Relaxed surfaces of AgNbO4 (P-1)

Miller indices refer to the conventional cell with roughly a = 5.0 Å, b = 6.0 Å, c = 5.0 Å, alpha = 93.0°, beta = 92.0°, gamma = 79.0°. A slab's termination, or an adsorbate's site, needn't be the most stable one. Unless it was free, the lattice is the bulk crystal's, which may come from another functional.

A (11-1) slab with H added as an adsorbate (6 Ag, 1 H, 6 Nb and 24 O atoms, net moment 1 μB), relaxed in r2SCAN with the first 22 atoms held:
37
Lattice="6.8403 0 0 -2.8968 6.5563 0 0 0 23.8485" pbc="T T F"
O 6.324 0.051 6.248
O -0.724 6.334 6.293
O 1.418 4.594 6.616
Ag -0.524 4.443 6.833
O 4.331 4.086 7.062
Nb 1.087 0.985 7.231
O -0.365 2.487 7.271
Nb 2.818 5.395 7.471
Ag 4.482 2.148 7.63
O 2.519 2.101 7.828
O 4.648 0.303 8.413
O -2.336 6.554 8.606
O 2.546 4.807 9.486
O -0.168 5.111 9.552
O 4.714 3.13 10.117
Ag 2.756 2.978 10.263
O 0.76 2.607 10.489
Nb 1.447 6.238 10.458
O 2.925 1.048 10.859
Nb -0.658 3.973 10.891
Ag 0.929 0.676 11.085
O 5.811 0.524 11.231
O 0.962 5.1 11.796
O -1.747 5.412 11.879
O 3.12 3.625 12.732
O -0.951 3.355 12.922
O 1.195 1.623 13.57
Ag 6.075 1.494 13.651
O 4.102 1.119 13.937
Nb -2.062 4.828 13.881
Nb 2.76 2.516 14.063
O 3.354 6.138 14.231
Ag 1.323 5.637 14.519
O -0.689 5.546 14.797
O 4.132 3.576 15.11
O 1.551 3.662 15.335
H 0.634 3.374 15.417

A (11-1) slab with H added as an adsorbate (6 Ag, 1 H, 6 Nb and 24 O atoms, net moment 1 μB), relaxed in r2SCAN with the first 22 atoms held:
37
Lattice="6.8403 0 0 -2.8968 6.5563 0 0 0 23.8485" pbc="T T F"
O 6.324 0.051 6.248
O -0.724 6.334 6.293
O 1.418 4.594 6.616
Ag -0.524 4.443 6.833
O 4.331 4.086 7.062
Nb 1.087 0.985 7.231
O -0.365 2.487 7.271
Nb 2.818 5.395 7.471
Ag 4.482 2.148 7.63
O 2.519 2.101 7.828
O 4.648 0.303 8.413
O -2.336 6.554 8.606
O 2.546 4.807 9.486
O -0.168 5.111 9.552
O 4.714 3.13 10.117
Ag 2.756 2.978 10.263
O 0.76 2.607 10.489
Nb 1.447 6.238 10.458
O 2.925 1.048 10.859
Nb -0.658 3.973 10.891
Ag 0.929 0.676 11.085
O 5.811 0.524 11.231
O 0.95 5.098 11.803
O -1.775 5.41 11.872
O 3.172 3.496 12.84
O -1.004 3.334 12.905
O 1.186 1.41 13.502
Nb -2.047 4.782 13.748
Ag 5.992 1.41 13.789
Nb 2.571 2.438 14.156
O 3.97 0.971 14.281
O 3.257 5.865 14.342
Ag 1.273 5.549 14.608
O -0.711 5.501 14.754
O 4.331 3.393 15.204
O 1.57 3.65 15.201
H 4.237 3.773 16.082

A (11-1) slab (6 Ag, 6 Nb and 24 O atoms), relaxed in r2SCAN with the first 22 atoms held:
36
Lattice="6.8403 0 0 -2.8968 6.5563 0 0 0 23.8485" pbc="T T F"
O 6.324 0.051 6.248
O -0.724 6.334 6.293
O 1.418 4.594 6.616
Ag -0.524 4.443 6.833
O 4.331 4.086 7.062
Nb 1.087 0.985 7.231
O -0.365 2.487 7.271
Nb 2.818 5.395 7.471
Ag 4.482 2.148 7.63
O 2.519 2.101 7.828
O 4.648 0.303 8.413
O -2.336 6.554 8.606
O 2.546 4.807 9.486
O -0.168 5.111 9.552
O 4.714 3.13 10.117
Ag 2.756 2.978 10.263
O 0.76 2.607 10.489
Nb 1.447 6.238 10.458
O 2.925 1.048 10.859
Nb -0.658 3.973 10.891
Ag 0.929 0.676 11.085
O 5.811 0.524 11.231
O 0.958 5.099 11.796
O -1.755 5.405 11.864
O 3.132 3.658 12.745
O -0.959 3.352 12.935
O 1.173 1.557 13.524
Ag 6.051 1.509 13.721
Nb -2.024 4.816 13.879
O 4.059 1.169 14.077
Nb 2.606 2.672 14.121
O 3.306 6.127 14.289
Ag 1.321 5.77 14.517
O -0.622 5.618 14.731
O 4.209 3.603 15.104
O 1.521 3.88 15.058

A (11-1) slab (6 Ag, 6 Nb and 24 O atoms), relaxed in HSE06+D4 with the first 22 atoms held:
36
Lattice="6.8403 0 0 -2.8968 6.5563 0 0 0 23.8485" pbc="T T F"
O 6.324 0.051 6.248
O -0.724 6.334 6.293
O 1.418 4.594 6.616
Ag -0.524 4.443 6.833
O 4.331 4.086 7.062
Nb 1.087 0.985 7.231
O -0.365 2.487 7.271
Nb 2.818 5.395 7.471
Ag 4.482 2.148 7.63
O 2.519 2.101 7.828
O 4.648 0.303 8.413
O -2.336 6.554 8.606
O 2.546 4.807 9.486
O -0.168 5.111 9.552
O 4.714 3.13 10.117
Ag 2.756 2.978 10.263
O 0.76 2.607 10.489
Nb 1.447 6.238 10.458
O 2.925 1.048 10.859
Nb -0.658 3.973 10.891
Ag 0.929 0.676 11.085
O 5.811 0.524 11.231
O 0.957 5.107 11.773
O -1.743 5.425 11.839
O 3.148 3.697 12.716
O -0.966 3.377 12.909
O 1.17 1.642 13.521
Ag 6.063 1.557 13.688
Nb -2.015 4.862 13.841
O 4.09 1.225 14.033
Nb 2.618 2.733 14.081
O 3.313 6.187 14.228
Ag 1.342 5.836 14.454
O -0.592 5.649 14.634
O 1.561 3.969 14.986
O 4.22 3.664 15.054

A (11-1) slab with H added as an adsorbate (6 Ag, 1 H, 6 Nb and 24 O atoms, net moment 1 μB), relaxed in HSE06+D4 with the first 22 atoms held:
37
Lattice="6.8403 0 0 -2.8968 6.5563 0 0 0 23.8485" pbc="T T F"
O 6.324 0.051 6.248
O -0.724 6.334 6.293
O 1.418 4.594 6.616
Ag -0.524 4.443 6.833
O 4.331 4.086 7.062
Nb 1.087 0.985 7.231
O -0.365 2.487 7.271
Nb 2.818 5.395 7.471
Ag 4.482 2.148 7.63
O 2.519 2.101 7.828
O 4.648 0.303 8.413
O -2.336 6.554 8.606
O 2.546 4.807 9.486
O -0.168 5.111 9.552
O 4.714 3.13 10.117
Ag 2.756 2.978 10.263
O 0.76 2.607 10.489
Nb 1.447 6.238 10.458
O 2.925 1.048 10.859
Nb -0.658 3.973 10.891
Ag 0.929 0.676 11.085
O 5.811 0.524 11.231
O 0.957 5.111 11.774
O -1.735 5.433 11.848
O 3.12 3.685 12.711
O -0.965 3.38 12.897
Ag 6.088 1.555 13.628
O 1.188 1.714 13.555
Nb -2.06 4.889 13.844
O 4.131 1.219 13.898
Nb 2.767 2.588 14.028
O 3.389 6.224 14.179
Ag 1.348 5.723 14.463
O -0.673 5.581 14.711
O 4.134 3.648 15.059
O 1.581 3.745 15.279
H 0.67 3.464 15.389
